Relaxed structures from a DFT study of an O vacancy near the interface of SiO2 on Si(111)

They can include metastable forms and reference structures, such as a clean host or a free molecule. Learned potentials proposed many of the starting structures, and made any amorphous part.

A periodic cell (H6O84Si182, charge +2), relaxed in r2SCAN:
272
Lattice="11.5491 0 0 0 13.3358 0 -0.2515 0.7446 30.4363" pbc="T T T"
Si 9.57 3.62 0.524
Si 7.608 0.219 0.609
Si 9.561 10.261 0.627
Si 11.477 0.315 0.687
Si 3.716 0.4 0.744
Si 1.987 3.52 0.733
Si 0.027 6.916 0.706
Si 3.754 6.96 0.717
Si 1.843 10.293 0.703
Si 5.593 10.367 0.653
Si 5.689 3.616 0.776
Si 7.618 6.877 0.829
Si 7.668 2.481 1.366
Si 11.499 2.541 1.44
Si 7.579 9.193 1.35
Si 9.56 12.492 1.421
Si 1.907 5.766 1.504
Si 9.621 5.813 1.456
Si 3.757 9.182 1.504
Si 11.484 9.157 1.461
Si 1.846 12.517 1.484
Si 5.66 12.563 1.465
Si 5.667 5.833 1.56
Si 3.847 2.518 1.721
Si 7.611 9.174 3.741
Si 7.654 2.484 3.756
Si 11.485 2.513 3.809
Si 9.587 5.812 3.811
Si 3.775 9.167 3.847
Si 11.471 9.154 3.812
Si 1.847 12.502 3.836
Si 5.685 12.517 3.822
Si 9.553 12.493 3.784
Si 1.874 5.796 3.854
Si 5.685 5.832 3.889
Si 3.802 2.494 4.011
Si 9.569 1.382 4.59
Si 7.65 4.709 4.584
Si 11.496 4.714 4.647
Si 1.853 8.04 4.608
Si 5.715 8.071 4.623
Si 9.537 8.054 4.58
Si 3.776 11.396 4.635
Si 7.627 11.387 4.579
Si 11.473 11.381 4.607
Si 1.84 1.379 4.659
Si 5.76 1.381 4.66
Si 3.789 4.73 4.716
Si 7.644 4.714 6.944
Si 7.633 11.375 6.945
Si 1.841 1.371 7.011
Si 5.735 1.371 7.002
Si 9.559 1.376 6.954
Si 3.786 4.72 7.04
Si 11.488 4.714 6.99
Si 1.856 8.041 6.959
Si 9.547 8.048 6.952
Si 5.715 8.061 6.976
Si 3.777 11.385 6.99
Si 11.47 11.378 6.961
Si 9.561 3.601 7.748
Si 3.792 0.275 7.786
Si 7.655 0.251 7.769
Si 11.465 0.255 7.784
Si 1.858 3.601 7.791
Si 5.737 3.605 7.762
Si 7.633 6.936 7.765
Si 11.483 6.947 7.758
Si 3.789 6.954 7.772
Si 1.845 10.262 7.753
Si 5.715 10.282 7.771
Si 9.556 10.269 7.763
Si 11.458 0.249 10.14
Si 3.786 0.269 10.149
Si 1.858 3.6 10.134
Si 5.74 3.601 10.104
Si 9.559 3.603 10.096
Si -0.056 6.941 10.115
Si 3.788 6.938 10.116
Si 7.629 6.937 10.13
Si 1.836 10.248 10.106
Si 5.713 10.274 10.127
Si 9.558 10.269 10.129
Si 7.64 13.581 10.12
Si -0.077 2.487 10.891
Si 3.813 2.521 10.894
Si 7.66 2.47 10.894
Si 1.874 5.826 10.918
Si 5.703 5.813 10.916
Si 9.573 5.833 10.886
Si 3.778 9.163 10.885
Si 7.643 9.167 10.926
Si 1.849 12.466 10.893
Si 5.719 12.489 10.942
Si -0.079 9.149 10.954
Si 9.539 12.481 10.97
Si -0.075 2.485 13.231
Si 3.824 2.544 13.237
Si 7.671 2.46 13.239
Si 9.585 5.832 13.229
Si 3.768 9.153 13.224
Si 1.837 12.443 13.236
Si 1.883 5.819 13.276
Si 5.692 5.796 13.273
Si -0.096 9.132 13.331
Si 7.646 9.167 13.285
Si 5.713 12.484 13.306
Si 9.508 12.484 13.343
Si 1.901 1.373 13.855
Si 7.674 4.698 13.947
Si 5.729 1.405 14.033
Si -0.046 4.705 14.025
Si 5.707 8.045 13.965
Si 3.777 11.358 14.042
Si 9.588 1.386 14.131
Si 1.878 8.038 14.072
Si 9.52 8.01 14.147
Si -0.107 11.373 14.09
Si 3.78 4.731 14.195
Si 7.599 11.354 14.209
Si 1.938 1.344 16.135
Si 7.692 4.652 16.257
Si 5.692 8.037 16.279
Si 5.716 1.408 16.37
Si -0.024 4.718 16.365
Si 1.876 8.033 16.424
Si 3.739 11.337 16.387
Si 11.375 11.359 16.445
Si 9.611 1.403 16.518
Si 9.474 7.933 16.539
Si 3.771 4.731 16.635
Si 7.55 11.328 16.629
Si 1.773 10.273 17.135
Si 0.09 13.621 17.092
Si 3.811 13.579 17.05
Si 1.813 3.46 17.157
Si 5.808 3.637 17.174
Si 7.449 6.783 17.191
Si -0.036 6.923 17.194
Si 7.618 13.646 17.188
Si 9.626 3.679 17.251
Si 3.859 7.049 17.331
Si 5.564 10.149 17.307
Si 9.501 10.152 17.329
H 3.772 13.607 18.529
O 0.583 0.464 18.659
O 1.494 3.029 18.726
O 6.905 6.455 18.732
O 7.428 0.544 18.804
O 6.146 3.864 18.776
O 1.648 10.309 18.761
O 9.734 3.909 18.882
O 4.145 7.425 18.929
O 5.243 9.836 18.909
O 9.567 9.917 18.965
Si 0.164 6.812 19.53
Si 1.22 1.66 19.56
Si 6.557 5.156 19.682
H 1.2 5.821 19.896
Si 4.542 8.71 19.884
O 10.24 6.278 20.045
O 7.998 11.669 20.042
O 0.599 8.277 20.124
O 2.603 1.173 20.231
Si 9.524 4.819 20.225
Si 1.614 9.55 20.187
Si 8.056 13.276 20.154
O 9.571 13.793 20.316
Si 8.906 10.373 20.376
O 7.931 4.889 20.482
O 3.142 9.17 20.541
O 0.156 1.913 20.736
O 5.302 5.343 20.694
O 7.984 9.235 21.044
O 5.538 8.47 21.152
O 1.119 10.621 21.273
Si 10.658 0.889 21.43
O 10.049 10.73 21.432
O 7.239 13.774 21.416
O 4.833 1.476 21.523
O 10.166 4.15 21.521
Si 3.232 1.528 21.671
O -0.125 12.896 21.913
Si -0.124 11.289 22.041
O 2.723 2.999 22.139
Si 6.717 9.161 22.055
Si 5.177 5.493 22.307
Si 6.071 0.907 22.385
O 10.018 1.764 22.639
O 1.364 6.788 22.595
O 6.318 10.644 22.572
O 6.625 6.09 22.689
O 3.92 6.424 22.758
O 2.737 13.792 22.785
Si 10.424 3.329 22.876
H 0.572 7.18 22.97
O 5.112 4.097 23.123
O 0.411 3.427 23.28
O 5.573 13.012 23.279
O 6.676 2.034 23.357
Si 1.981 3.391 23.536
O 7.099 8.411 23.458
Si 2.537 6.334 23.622
O -0.047 10.851 23.578
Si 6.042 11.59 23.851
Si 7.008 6.896 24.022
O 9.629 3.993 24.097
O 2.438 4.804 24.116
Si 6.004 3.245 24.166
Si 2.31 0.683 24.334
O 0.792 13.514 24.516
O 2.336 2.267 24.644
O 8.403 6.324 24.645
O 4.829 11.047 24.766
O 7.339 11.776 24.819
O 7.183 4.062 24.889
O 2.298 10.862 24.91
O 2.37 7.176 25.005
Si 0.707 10.602 24.972
Si 8.624 4.756 25.073
O 5.772 6.638 25.062
O 5.027 2.706 25.336
O 0.552 9.043 25.318
O 3.315 13.234 25.325
H 9.969 13.456 25.359
Si 3.547 11.646 25.545
Si -0.202 13.166 25.751
Si 1.463 7.959 26.089
O 0.054 11.589 26.078
Si 7.538 11.996 26.411
O 9.137 4.641 26.604
Si 5.664 6.214 26.628
O 7.502 13.564 26.802
Si 4.973 3.148 26.891
O 8.938 11.312 26.864
O 0.251 0.706 27.022
O 5.567 4.649 26.985
O 0.354 7.123 26.954
O 3.758 11.435 27.142
O 7.033 6.822 27.203
O 2.458 8.631 27.184
O 6.368 11.273 27.234
O 4.336 6.826 27.278
O 3.469 3.094 27.477
O 11.015 3.156 27.736
O 5.896 2.142 27.755
O 8.519 2.397 27.777
O 10.612 9.357 27.777
Si 7.3 1.37 27.926
Si 9.487 3.675 27.853
Si 3.746 8.117 28.014
O 4.899 9.241 28.041
Si 9.267 10.235 28.019
Si 5.021 10.848 27.97
Si 0.351 1.849 28.143
O 9.476 7.019 28.105
Si 10.906 7.773 28.058
O 8.031 9.179 28.083
Si 7.962 7.572 28.248
Si 2.481 2.645 28.674
O 9.296 4.39 29.309
O 7.329 0.736 29.417
O 9.383 11.038 29.421
O 11.259 1.158 29.485
O 0.026 7.619 29.521
O 3.35 7.72 29.524
O 5.071 11.389 29.49
O 3.281 1.526 29.582
O 2.091 3.975 29.578
H 1.613 11.032 29.647
H 5.274 4.374 29.732
O 7.284 7.266 29.671

A periodic cell (H6O84Si182, charge +1, net moment 1 μB), relaxed in r2SCAN:
272
Lattice="11.5491 0 0 0 13.3358 0 -0.2515 0.7446 30.4363" pbc="T T T"
Si 9.515 3.635 0.621
Si 7.577 0.206 0.682
Si 11.399 0.267 0.697
Si 1.996 3.471 0.675
Si 0.027 6.883 0.735
Si 3.747 6.956 0.744
Si 9.544 10.226 0.661
Si 1.836 10.266 0.713
Si 5.589 10.332 0.707
Si 3.746 0.371 0.802
Si 7.624 6.867 0.862
Si 5.691 3.613 1.023
Si 11.48 2.513 1.376
Si 7.562 9.168 1.391
Si 1.814 12.508 1.433
Si 7.646 2.451 1.453
Si 1.903 5.719 1.486
Si 9.605 5.818 1.518
Si 11.471 9.128 1.47
Si 3.735 9.163 1.544
Si 9.508 12.447 1.472
Si 5.644 12.517 1.53
Si 5.657 5.853 1.597
Si 3.797 2.488 1.794
Si 7.647 2.464 3.833
Si 11.473 2.494 3.788
Si 11.464 9.137 3.831
Si 7.602 9.158 3.787
Si 1.825 12.496 3.816
Si 9.533 12.474 3.836
Si 1.871 5.772 3.852
Si 5.678 5.84 3.93
Si 9.58 5.802 3.869
Si 3.763 9.157 3.886
Si 5.68 12.497 3.882
Si 3.766 2.479 4.079
Si 9.566 1.363 4.619
Si 7.629 4.701 4.614
Si 11.489 4.689 4.647
Si 1.837 8.015 4.615
Si 9.527 8.043 4.611
Si 3.743 11.387 4.645
Si 7.609 11.364 4.624
Si 11.461 11.365 4.613
Si 1.8 1.355 4.678
Si 5.729 1.365 4.692
Si 3.774 4.722 4.735
Si 5.697 8.068 4.668
Si 1.821 1.358 7.036
Si 5.724 1.365 7.035
Si 9.564 1.366 6.985
Si 7.636 4.709 6.975
Si 11.486 4.698 7
Si 1.848 8.028 6.973
Si 9.542 8.042 6.984
Si 5.706 8.061 7.018
Si 3.761 11.383 7.007
Si 7.627 11.366 6.986
Si 11.467 11.371 6.977
Si 3.778 4.717 7.063
Si 7.644 0.246 7.784
Si 11.454 0.24 7.814
Si 3.773 0.267 7.803
Si 1.846 3.59 7.802
Si 5.721 3.599 7.781
Si 9.552 3.592 7.761
Si 3.775 6.946 7.794
Si 7.622 6.93 7.787
Si 11.473 6.929 7.767
Si 1.832 10.25 7.761
Si 5.695 10.281 7.793
Si 9.549 10.261 7.782
Si 1.855 3.597 10.149
Si 5.733 3.6 10.126
Si 9.558 3.6 10.111
Si -0.058 6.934 10.129
Si 3.782 6.937 10.14
Si 1.834 10.246 10.118
Si 5.706 10.278 10.149
Si 9.559 10.268 10.149
Si 7.638 13.582 10.138
Si 3.781 0.269 10.17
Si 7.627 6.936 10.154
Si 11.456 13.58 10.169
Si -0.084 2.485 10.903
Si 3.801 2.518 10.909
Si 7.65 2.47 10.9
Si 1.865 5.819 10.931
Si 5.695 5.811 10.929
Si 9.567 5.826 10.894
Si 3.768 9.162 10.896
Si 7.634 9.168 10.932
Si 1.844 12.461 10.904
Si -0.083 9.142 10.957
Si 5.713 12.49 10.954
Si 9.53 12.478 10.983
Si -0.071 2.491 13.247
Si 7.669 2.467 13.248
Si 9.59 5.83 13.239
Si 3.769 9.161 13.237
Si 1.842 12.448 13.249
Si 3.82 2.546 13.256
Si 1.884 5.821 13.294
Si 5.694 5.801 13.291
Si -0.089 9.136 13.334
Si 7.646 9.174 13.295
Si 5.718 12.491 13.323
Si 9.511 12.489 13.357
Si 1.892 1.373 13.87
Si 7.671 4.7 13.95
Si 5.721 1.41 14.036
Si -0.049 4.708 14.042
Si 5.701 8.051 13.965
Si 3.777 11.364 14.047
Si 9.579 1.394 14.124
Si 1.874 8.041 14.072
Si 9.52 8.012 14.127
Si -0.108 11.376 14.082
Si 3.775 4.733 14.205
Si 7.6 11.358 14.217
Si 1.936 1.354 16.157
Si 7.704 4.668 16.265
Si 5.701 8.057 16.281
Si 5.721 1.425 16.377
Si -0.012 4.726 16.391
Si 1.894 8.048 16.428
Si 3.757 11.354 16.395
Si 11.396 11.373 16.438
Si 9.614 1.425 16.512
Si 9.49 7.945 16.515
Si 7.576 11.339 16.647
Si 3.781 4.743 16.655
Si 1.784 10.287 17.119
Si 0.065 13.635 17.084
Si 3.81 13.593 17.056
Si 1.817 3.466 17.174
Si 5.812 3.653 17.177
Si 7.462 6.806 17.159
Si -0.031 6.942 17.186
Si 7.62 13.664 17.171
Si 9.626 3.692 17.261
Si 3.864 7.062 17.329
Si 5.576 10.169 17.298
Si 9.529 10.15 17.306
H 3.772 13.625 18.536
O 0.496 0.481 18.681
O 6.939 6.496 18.722
O 7.447 0.593 18.797
O 1.507 3.019 18.754
O 6.161 3.895 18.786
O 1.66 10.324 18.754
O 9.74 3.922 18.906
O 4.15 7.455 18.935
O 5.26 9.868 18.915
O 9.65 9.861 18.948
Si 0.18 6.843 19.517
Si 1.173 1.657 19.566
Si 6.582 5.202 19.656
H 1.224 5.857 19.886
Si 4.551 8.742 19.873
O 8.117 11.675 19.901
O 10.27 6.295 20.073
O 0.618 8.299 20.149
Si 8.055 13.266 20.119
Si 9.532 4.847 20.231
Si 1.631 9.576 20.176
O 2.518 1.101 20.269
Si 8.971 10.374 20.32
O 9.507 0.542 20.427
O 7.939 4.938 20.494
O 3.157 9.205 20.554
O 5.329 5.424 20.673
O 0.131 1.947 20.766
O 7.989 9.302 21.015
O 5.548 8.513 21.158
O 1.141 10.667 21.259
O 10.072 10.741 21.427
O 7.125 13.54 21.375
Si 10.645 0.936 21.487
O 4.768 1.365 21.508
O 10.133 4.187 21.565
Si 3.174 1.466 21.685
Si 6.733 9.223 22.026
Si -0.106 11.314 22.028
O -0.149 12.928 21.96
O 2.746 2.965 22.144
Si 6.044 0.845 22.331
Si 5.197 5.55 22.275
O 1.383 6.774 22.603
O 6.306 10.691 22.585
O 10.068 1.817 22.733
O 6.638 6.126 22.715
O 3.949 6.476 22.761
O 2.671 13.776 22.846
Si 10.473 3.39 22.905
O 5.115 4.125 23.05
H 0.584 7.168 22.959
O 6.736 2.066 23.125
O 0.467 3.51 23.27
O 7.173 8.471 23.419
O 5.588 13.071 23.398
Si 2.033 3.414 23.534
Si 2.57 6.353 23.621
O -0.003 10.874 23.573
Si 6.039 11.61 23.883
Si 6.054 3.226 23.993
Si 7.027 6.979 24.01
O 2.525 4.818 24.108
O 9.746 4.069 24.18
Si 2.286 0.719 24.397
O 0.749 13.635 24.642
O 2.367 2.306 24.665
O 7.222 4.046 24.727
O 8.393 6.356 24.677
O 4.832 11.069 24.806
H 9.853 13.063 24.829
O 7.348 11.755 24.851
Si 8.608 4.779 25.032
O 2.391 7.184 25.012
Si 0.723 10.588 24.973
O 2.308 10.86 24.957
O 5.789 6.828 25.061
O 5.157 2.585 25.188
O 0.556 9.032 25.32
O 3.282 13.245 25.374
Si 3.548 11.663 25.588
Si 11.114 13.06 25.563
Si 1.48 7.957 26.097
O 0.038 11.586 26.058
Si 7.573 11.96 26.435
O 8.947 4.553 26.625
Si 5.646 6.279 26.579
Si 5.122 3.134 26.702
O 5.503 4.689 26.713
O 7.646 13.545 26.831
O 10.949 0.696 26.861
O 8.968 11.268 26.871
O 0.374 7.111 26.958
O 7.024 6.75 27.245
O 2.464 8.642 27.191
O 3.774 11.459 27.181
O 4.332 6.832 27.3
O 6.383 11.331 27.294
O 3.669 2.884 27.381
O 6.302 2.387 27.567
O 10.627 9.331 27.814
O 10.991 3.238 27.88
Si 9.471 3.849 27.942
Si 7.422 1.324 27.956
O 8.925 2.159 27.962
O 9.487 6.974 28.038
Si 3.754 8.136 28.031
O 8.04 9.135 28.034
O 4.922 9.249 28.004
Si 9.273 10.195 28.046
Si 5.031 10.858 28.01
Si 10.632 1.653 28.06
Si 10.917 7.742 28.069
Si 7.972 7.533 28.252
Si 3.447 3.025 28.99
O 7.271 0.783 29.445
O 10.998 1.005 29.45
H 4.649 3.777 29.441
O 9.093 4.453 29.361
O 9.339 11.01 29.437
O 2.135 3.865 29.502
O -0.005 7.545 29.534
O 3.365 7.756 29.537
O 5.073 11.359 29.532
O 3.461 1.515 29.611
O 7.343 7.264 29.692
H 1.621 10.969 29.656

A periodic cell (H6O84Si182, charge +1, net moment 1 μB), relaxed in r2SCAN:
272
Lattice="11.5491 0 0 0 13.3358 0 -0.2515 0.7446 30.4363" pbc="T T T"
Si 9.505 3.634 0.524
Si 7.598 0.179 0.622
Si 11.457 0.291 0.684
Si 11.533 6.912 0.725
Si 3.694 6.95 0.708
Si 1.822 10.271 0.697
Si 5.585 10.347 0.66
Si 9.572 10.273 0.651
Si 7.582 6.837 0.798
Si 3.754 0.383 0.858
Si 1.918 3.548 0.852
Si 5.542 3.523 0.986
Si 7.609 2.439 1.343
Si 7.564 9.165 1.312
Si 11.42 2.516 1.424
Si 1.826 12.502 1.45
Si 5.596 5.821 1.521
Si 9.569 5.806 1.47
Si 11.461 9.144 1.484
Si 3.732 9.167 1.493
Si 5.666 12.521 1.518
Si 9.54 12.484 1.458
Si 1.85 5.788 1.557
Si 3.689 2.456 1.92
Si 7.596 9.155 3.724
Si 7.599 2.478 3.768
Si 11.448 2.502 3.813
Si 9.558 5.804 3.828
Si 11.452 9.144 3.836
Si 3.752 9.153 3.845
Si 1.835 12.49 3.825
Si 9.532 12.484 3.816
Si 1.841 5.802 3.903
Si 5.652 5.801 3.882
Si 5.679 12.493 3.871
Si 3.749 2.478 4.183
Si 9.524 1.373 4.592
Si 7.613 4.698 4.587
Si 1.828 8.041 4.633
Si 9.508 8.042 4.586
Si 5.689 8.052 4.601
Si 3.748 11.376 4.639
Si 7.61 11.356 4.597
Si 11.454 11.373 4.611
Si 1.769 1.345 4.701
Si 5.728 1.354 4.702
Si 11.455 4.699 4.657
Si 3.749 4.736 4.758
Si 5.718 1.357 7.042
Si 9.527 1.372 6.966
Si 7.617 4.705 6.955
Si 11.463 4.702 7.004
Si 1.838 8.039 6.983
Si 5.696 8.044 6.97
Si 9.526 8.038 6.962
Si 3.757 11.373 6.999
Si 7.619 11.356 6.963
Si 11.454 11.371 6.972
Si 1.799 1.35 7.05
Si 3.765 4.722 7.08
Si 7.631 0.232 7.784
Si 11.421 0.24 7.803
Si 3.76 0.258 7.796
Si 1.827 3.588 7.8
Si 5.71 3.595 7.778
Si 9.529 3.592 7.756
Si 7.607 6.925 7.767
Si 11.458 6.934 7.761
Si 3.767 6.953 7.791
Si 1.821 10.256 7.765
Si 5.691 10.263 7.767
Si 9.538 10.254 7.771
Si 1.84 3.591 10.146
Si 5.724 3.594 10.122
Si 9.54 3.596 10.107
Si -0.071 6.933 10.122
Si 3.775 6.936 10.136
Si 7.614 6.93 10.137
Si 1.822 10.245 10.118
Si 5.698 10.263 10.129
Si 9.547 10.261 10.14
Si 7.627 13.571 10.136
Si 3.769 0.26 10.162
Si 11.433 13.576 10.161
Si 3.791 2.51 10.898
Si 7.638 2.459 10.898
Si 11.447 2.479 10.897
Si 1.854 5.816 10.92
Si 5.685 5.806 10.921
Si 9.553 5.824 10.886
Si 3.759 9.158 10.892
Si 7.624 9.158 10.924
Si 1.826 12.459 10.896
Si 5.699 12.476 10.941
Si 11.453 9.138 10.954
Si 9.516 12.467 10.982
Si -0.087 2.481 13.24
Si 3.814 2.537 13.245
Si 7.661 2.455 13.245
Si 9.578 5.827 13.233
Si 3.76 9.153 13.231
Si 1.828 12.441 13.241
Si 1.875 5.814 13.283
Si 5.686 5.793 13.281
Si -0.101 9.128 13.332
Si 7.636 9.164 13.288
Si 5.704 12.478 13.31
Si 9.499 12.478 13.355
Si 1.882 1.367 13.852
Si 7.662 4.691 13.94
Si 5.714 1.396 14.028
Si -0.06 4.7 14.026
Si 5.692 8.041 13.96
Si 3.763 11.355 14.04
Si 9.569 1.38 14.129
Si 1.864 8.032 14.065
Si 9.508 8.007 14.133
Si 11.43 11.366 14.081
Si 3.766 4.723 14.191
Si 7.585 11.348 14.208
Si 1.931 1.345 16.136
Si 7.698 4.655 16.253
Si 5.694 8.04 16.277
Si 5.717 1.407 16.37
Si -0.021 4.714 16.373
Si 1.884 8.035 16.42
Si 3.741 11.339 16.388
Si 11.383 11.361 16.439
Si 9.607 1.403 16.523
Si 9.479 7.942 16.526
Si 3.776 4.729 16.637
Si 7.551 11.329 16.635
Si 3.801 13.58 17.039
Si 1.77 10.271 17.12
Si 0.072 13.62 17.079
Si 1.813 3.456 17.152
Si 5.805 3.636 17.159
Si 9.62 3.674 17.243
Si 7.454 6.788 17.16
Si -0.04 6.927 17.175
Si 7.608 13.645 17.187
Si 3.854 7.044 17.317
Si 5.559 10.151 17.294
Si 9.502 10.157 17.31
H 3.759 13.613 18.518
O 0.554 0.458 18.659
O 1.512 3.013 18.731
O 6.931 6.465 18.718
O 7.422 0.547 18.813
O 6.157 3.866 18.766
O 1.654 10.306 18.754
O 9.741 3.902 18.883
O 4.14 7.428 18.922
O 5.244 9.841 18.907
O 9.591 9.925 18.955
Si 1.208 1.645 19.549
Si 0.166 6.818 19.504
Si 6.576 5.166 19.649
H 1.202 5.827 19.876
Si 4.541 8.711 19.868
O 10.248 6.28 20.045
O 8.006 11.666 20.039
O 0.605 8.274 20.128
O 2.571 1.124 20.244
Si 9.532 4.821 20.214
Si 1.62 9.549 20.173
Si 8.052 13.271 20.154
O 9.562 13.796 20.339
Si 8.922 10.373 20.357
O 7.937 4.891 20.477
O 3.147 9.172 20.545
O 0.153 1.915 20.736
O 5.316 5.378 20.657
O 7.996 9.234 21.025
O 5.543 8.468 21.143
O 1.124 10.624 21.264
Si 10.659 0.895 21.435
O 10.051 10.732 21.434
O 7.238 13.743 21.434
O 4.816 1.402 21.513
O 10.17 4.165 21.527
Si 3.216 1.48 21.669
O -0.127 12.901 21.933
Si 6.73 9.158 22.029
Si -0.118 11.29 22.03
O 2.762 2.968 22.137
Si 5.201 5.519 22.262
Si 6.054 0.861 22.386
O 1.387 6.76 22.576
O 6.325 10.631 22.571
O 10.037 1.778 22.653
O 6.654 6.098 22.66
O 3.947 6.438 22.751
O 2.712 13.771 22.81
Si 10.467 3.34 22.867
H 0.583 7.14 22.933
O 5.144 4.104 23.051
O 0.459 3.418 23.257
O 5.568 12.98 23.305
O 6.628 1.993 23.372
O 7.136 8.415 23.435
Si 2.026 3.38 23.527
Si 2.562 6.325 23.605
O -0.029 10.856 23.573
Si 6.048 11.556 23.861
Si 7.045 6.901 23.987
Si 6.023 3.275 24.109
O 9.726 4.018 24.121
O 2.489 4.795 24.099
Si 2.314 0.684 24.363
O 8.431 6.325 24.631
O 0.791 13.566 24.592
O 2.385 2.27 24.654
O 7.246 4.05 24.795
O 4.835 11.015 24.779
O 7.343 11.737 24.836
O 2.303 10.854 24.918
O 5.799 6.638 25.021
O 2.373 7.159 24.994
Si 0.714 10.591 24.967
H 9.89 13.176 24.975
Si 8.667 4.759 25.051
O 5.05 2.87 25.346
O 0.56 9.031 25.312
O 3.327 13.22 25.337
Si 3.557 11.63 25.552
Si 11.191 13.102 25.634
Si 1.474 7.947 26.078
O 0.051 11.581 26.067
Si 7.544 11.961 26.427
O 9.114 4.628 26.605
Si 5.757 6.326 26.608
O 7.512 13.534 26.813
O 11.189 0.725 26.928
Si 5.189 3.304 26.882
O 8.95 11.293 26.886
O 5.87 4.764 27.021
O 0.367 7.13 26.965
O 7.05 7.128 27.107
O 3.766 11.415 27.149
O 2.487 8.612 27.161
O 6.375 11.23 27.247
O 4.383 6.812 27.275
O 3.72 3.374 27.604
O 6.022 2.213 27.723
O 8.621 2.34 27.796
O 11.041 3.223 27.84
O 10.652 9.38 27.805
Si 7.373 1.348 27.933
Si 9.487 3.696 27.875
Si 3.752 8.09 28.02
Si 5.021 10.835 27.993
Si 0.149 1.743 28.068
O 9.476 7.057 28.068
Si 10.921 7.787 28.068
O 4.888 9.229 28.1
Si 9.336 10.291 28.092
Si 7.985 7.649 28.278
O 8.099 9.259 28.315
Si 3.405 3.202 29.154
O 9.209 4.425 29.304
O 7.32 0.719 29.42
O 9.503 11.152 29.448
O 11.199 1.088 29.474
O 0.008 7.594 29.537
O 3.312 7.652 29.505
O 5.066 11.412 29.497
O 7.267 7.181 29.636
H 1.579 10.994 29.64
O 3.533 1.695 29.695
O 2.158 4.066 29.676
H 4.728 3.997 29.824
